Relaxed point defects in CuSi11Y16 (P-4)

Each is one defect in a periodic cell, named by the atoms that it adds and removes. Nearby atoms may have rearranged, and its site needn't be the most stable one. Unless it was free, the lattice is the bulk crystal's, which may come from another functional.

Si in place of one Cu atom (CuSi23Y32, net moment 2.3 μB), relaxed in r2SCAN:
56
Lattice="-8.7953 -8.7953 0 -8.7953 0 8.7953 17.5905 17.5905 -17.5905" pbc="T T T"
Y 9.342 9.388 -17.017
Y 14.82 15.976 -15.977
Si 8.804 10.986 -14.297
Si 6.583 7.696 -13.188
Si 11.003 14.283 -13.187
Y 3.813 8.226 -12.603
Y 7.173 10.42 -11.557
Y 10.423 11.565 -11.577
Si 7.701 13.195 -10.992
Y 1.628 6.031 -10.408
Y 7.18 7.18 -10.418
Si 4.405 6.609 -9.858
Y 3.806 9.383 -9.356
Y 4.978 12.611 -9.362
Si 2.208 3.312 -8.798
Si 6.597 9.891 -8.783
Y 0.58 0.589 -8.212
Y -0.567 3.836 -8.217
Si 0.009 6.61 -7.688
Y 2.8 6.037 -7.18
Y 6.059 7.171 -7.185
Cu 3.301 8.798 -6.595
Si 5.513 13.2 -6.592
Y -2.737 1.629 -6.005
Y 2.8 11.559 -6.01
Si 0.022 2.204 -5.493
Y -0.575 4.974 -4.977
Y 0.547 8.207 -4.968
Si -2.198 -1.091 -4.407
Si 2.2 5.534 -4.406
Y -3.817 -3.81 -3.827
Y -3.812 4.981 -3.817
Y 3.805 8.213 -3.834
Si -4.39 2.191 -3.332
Y -1.615 1.62 -2.772
Y 1.622 2.781 -2.778
Si -1.095 4.4 -2.197
Si 1.092 8.795 -2.192
Y -7.173 -2.776 -1.616
Y -1.623 -1.62 -1.633
Si -4.397 -2.2 -1.109
Y -4.982 0.574 -0.587
Y -3.812 3.819 -0.578
Si -6.595 -5.53 0.011
Si -2.212 1.104 -0.001
Y -9.37 -4.969 0.583
Si -8.773 -2.199 1.099
Y -6.003 -2.785 1.629
Si -5.492 0.002 2.2
Si -3.283 4.395 2.197
Y -11.566 -7.176 2.787
Y -6.003 2.79 2.772
Y -9.362 -3.831 3.823
Y -8.215 -0.584 3.817
Si -13.193 -6.59 5.51
Si -7.703 0.006 6.593

One Cu vacancy (CuSi22Y32, net moment 1.4 μB), relaxed in r2SCAN:
55
Lattice="-8.7953 -8.7953 0 -8.7953 0 8.7953 17.5905 17.5905 -17.5905" pbc="T T T"
Y 14.779 15.979 -16.02
Si 8.79 11.001 -14.27
Si 6.612 7.676 -13.236
Si 11.003 14.273 -13.22
Y 4.97 4.979 -12.617
Y 3.838 8.23 -12.614
Y 10.42 11.56 -11.577
Y 7.171 10.453 -11.545
Si 7.72 13.229 -10.949
Y 10.458 14.801 -10.487
Y 7.185 7.196 -10.432
Si 4.419 6.599 -9.89
Y 4.975 12.613 -9.368
Y 3.8 9.363 -9.336
Si 2.187 3.388 -8.793
Si 6.61 9.914 -8.786
Y 0.572 0.586 -8.189
Y -0.574 3.822 -8.182
Y 0.573 9.352 -8.174
Y 2.783 6.071 -7.222
Y 6.044 7.167 -7.21
Cu 3.189 8.766 -6.614
Si 5.581 13.215 -6.604
Y -2.744 1.606 -6.005
Y 2.774 2.812 -6.026
Y 2.8 11.532 -6.009
Si 0.015 2.199 -5.475
Y -0.616 4.944 -4.881
Y 0.58 8.246 -4.877
Si 2.154 5.555 -4.457
Si -2.194 -1.091 -4.441
Y 3.811 8.222 -3.876
Y -3.859 -3.801 -3.849
Si -4.386 2.194 -3.32
Y -1.613 1.619 -2.764
Y 1.617 2.745 -2.76
Si -1.105 4.389 -2.155
Si 1.107 8.8 -2.154
Y -1.66 -1.594 -1.724
Y 1.609 6 -1.633
Si -4.412 -2.202 -1.136
Y -4.996 0.574 -0.6
Y -3.8 3.816 -0.586
Si -6.601 -5.561 0.021
Si -2.186 1.018 0.013
Y -9.366 -4.991 0.612
Si -8.779 -2.207 1.093
Y -6.016 -2.788 1.608
Si -5.479 0.001 2.191
Si -3.308 4.397 2.186
Y -11.566 -7.179 2.792
Y -9.383 -3.821 3.834
Y -8.203 -0.59 3.825
Si -13.195 -6.583 5.509
Si -7.721 -0.026 6.628
